Relaxed crystal structures

Cu2CdGeSe2S2 (C2), relaxed in r2SCAN+rVV10:
{"group": "C2", "cell": {"a": 12.027, "b": 5.605, "c": 5.616, "beta": 117.09}, "sites": [["Cu", "4c", 0.2503, 0, 0.2794], ["Cd", "2a", 0, 0.4968, 0], ["Ge", "2b", 0, 0.0158, 0.5], ["Se", "4c", 0.1386, 0.7778, 0.8666], ["S", "4c", 0.1315, 0.2352, 0.4016]]}

GeSe (R3m), relaxed in PBEsol:
{"group": "R3m", "cell": {"a": 3.918, "c": 9.88}, "sites": [["Ge", "3a", 0, 0, 0], ["Se", "3a", 0, 0, 0.4758]]}

GeSeS (I41/acd), relaxed in r2SCAN+rVV10:
{"group": "I4_1/acd", "origin": 2, "cell": {"a": 11.502, "c": 18.74}, "sites": [["Ge", "32g", 0.0954, 0.1275, 0.3107], ["Se", "16e", 0.2211, 0, 0.25], ["Se", "16d", 0, 0.25, 0.2282], ["S", "32g", 0.2288, 0.2232, 0.3745]]}

CuGe3Se4 (R-3m), relaxed in r2SCAN+rVV10:
{"group": "R-3m", "cell": {"a": 7.541, "c": 22.748}, "sites": [["Cu", "6c", 0, 0, 0.2427], ["Ge", "18h", 0.4922, 0.5078, 0.2081], ["Se", "6c", 0, 0, 0.3948], ["Se", "18h", 0.507, 0.493, 0.4059]]}

CdGe3Se4 (R-3m), relaxed in r2SCAN+rVV10:
{"group": "R-3m", "cell": {"a": 7.442, "c": 24.822}, "sites": [["Cd", "6c", 0, 0, 0.2096], ["Ge", "18h", 0.5131, 0.4869, 0.2146], ["Se", "6c", 0, 0, 0.4078], ["Se", "18h", 0.5039, 0.4961, 0.3957]]}

CuGe8Se8 (R3m), relaxed in r2SCAN+rVV10:
{"group": "R3m", "cell": {"a": 7.614, "c": 23.641}, "sites": [["Cu", "3a", 0, 0, 0.3064], ["Ge", "3a", 0, 0, 0.203], ["Ge", "9b", 0.4953, 0.5047, 0.2075], ["Ge", "3a", 0, 0, 0.793], ["Ge", "9b", 0.4959, 0.5041, 0.7917], ["Se", "3a", 0, 0, 0.4047], ["Se", "9b", 0.4995, 0.5005, 0.4029], ["Se", "3a", 0, 0, 0.5987], ["Se", "9b", 0.4953, 0.5047, 0.5971]]}

GeSe (Pnma), relaxed in r2SCAN+rVV10:
{"group": "Pnma", "cell": {"a": 8.447, "b": 3.778, "c": 17.885}, "sites": [["Ge", "4c", 0.7358, 0.25, 0.8208], ["Ge", "4c", 0.1277, 0.25, 0.0102], ["Ge", "4c", 0.0019, 0.25, 0.1618], ["Se", "4c", 0.4644, 0.25, 0.1988], ["Se", "4c", 0.68, 0.25, 0.9593], ["Se", "4c", 0.1893, 0.25, 0.8712]]}

GeS (Pnma), relaxed in r2SCAN+rVV10:
{"group": "Pnma", "cell": {"a": 8.377, "b": 3.631, "c": 16.822}, "sites": [["Ge", "4c", 0.7209, 0.25, 0.8231], ["Ge", "4c", 0.1309, 0.25, 0.0072], ["Ge", "4c", 1.0098, 0.25, 0.1673], ["S", "4c", 0.4692, 0.25, 0.1928], ["S", "4c", 0.6867, 0.25, 0.9646], ["S", "4c", 0.1714, 0.25, 0.8656]]}

GeSe (Pnma), relaxed in LDA:
{"group": "Pnma", "cell": {"a": 8.271, "b": 3.751, "c": 17.247}, "sites": [["Ge", "4c", 0.7147, 0.25, 0.8226], ["Ge", "4c", 0.1275, 0.25, 0.0082], ["Ge", "4c", 0.0243, 0.25, 0.1655], ["Se", "4c", 0.4916, 0.25, 0.1904], ["Se", "4c", 0.6737, 0.25, 0.967], ["Se", "4c", 0.1734, 0.25, 0.8632]]}

CdGe11Se12 (Pmc21), relaxed in r2SCAN+rVV10:
{"group": "Pmc2_1", "cell": {"a": 7.506, "b": 17.643, "c": 8.673}, "sites": [["Cd", "2a", 0, 0.5843, 0.7124], ["Ge", "2b", 0.5, 0.5749, 0.719], ["Ge", "4c", 0.2502, 0.9268, 0.2872], ["Ge", "2a", 0, 0.7577, 0.1299], ["Ge", "2b", 0.5, 0.7614, 0.1253], ["Ge", "4c", 0.2465, 0.7456, 0.8715], ["Ge", "2a", 0, 0.9174, 0.0259], ["Ge", "2b", 0.5, 0.9188, 0.0287], ["Ge", "4c", 0.2427, 0.5853, 0.9841], ["Se", "2a", 0, 0.9409, 0.4868], ["Se", "2b", 0.5, 0.9399, 0.4864], ["Se", "4c", 0.265, 0.554, 0.5199], ["Se", "2a", 0, 0.7353, 0.68], ["Se", "2b", 0.5, 0.7184, 0.6816], ["Se", "4c", 0.2518, 0.7842, 0.3193], ["Se", "2a", 0, 0.6161, 0.1823], ["Se", "2b", 0.5, 0.6178, 0.1627], ["Se", "4c", 0.2537, 0.8882, 0.8392]]}

Ge3SeS2 (Pnma), relaxed in r2SCAN+rVV10:
{"group": "Pnma", "cell": {"a": 8.181, "b": 3.679, "c": 17.633}, "sites": [["Ge", "4c", 0.7501, 0.25, 0.8174], ["Ge", "4c", 0.1332, 0.25, 0.0146], ["Ge", "4c", -0.0201, 0.25, 0.1623], ["S", "4c", 0.4394, 0.25, 0.2046], ["S", "4c", 0.6879, 0.25, 0.95], ["Se", "4c", 0.2175, 0.25, 0.8751]]}

Ge3SeS2 (Pnma), relaxed in r2SCAN+rVV10:
{"group": "Pnma", "cell": {"a": 8.467, "b": 3.688, "c": 17}, "sites": [["Ge", "4c", 0.718, 0.25, 0.8201], ["Ge", "4c", 0.127, 0.25, 0.0053], ["Ge", "4c", 0.0143, 0.25, 0.1668], ["S", "4c", 0.4688, 0.25, 0.1956], ["Se", "4c", 0.6764, 0.25, 0.9675], ["S", "4c", 0.1632, 0.25, 0.8651]]}

Ge3SeS2 (C2/m), relaxed in r2SCAN+rVV10:
{"group": "C2/m", "cell": {"a": 6.322, "b": 10.952, "c": 8, "beta": 105.69}, "sites": [["Ge", "4i", 0.7941, 0, 0.3713], ["Ge", "8j", 0.7871, 0.3308, 0.3718], ["Se", "4i", 0.3942, 0, 0.193], ["S", "8j", 0.4024, 0.3331, 0.2139]]}

Ge3SeS2 (Pnma), relaxed in r2SCAN+rVV10:
{"group": "Pnma", "cell": {"a": 10.683, "b": 3.674, "c": 13.423}, "sites": [["Ge", "4c", 0.1175, 0.25, 0.0473], ["Ge", "4c", 0.1263, 0.25, 0.3698], ["Ge", "4c", 0.1286, 0.25, 0.7081], ["S", "4c", 0.3461, 0.25, 0.326], ["S", "4c", 0.3515, 0.25, 0.6643], ["Se", "4c", 0.3491, 0.25, -0.002]]}
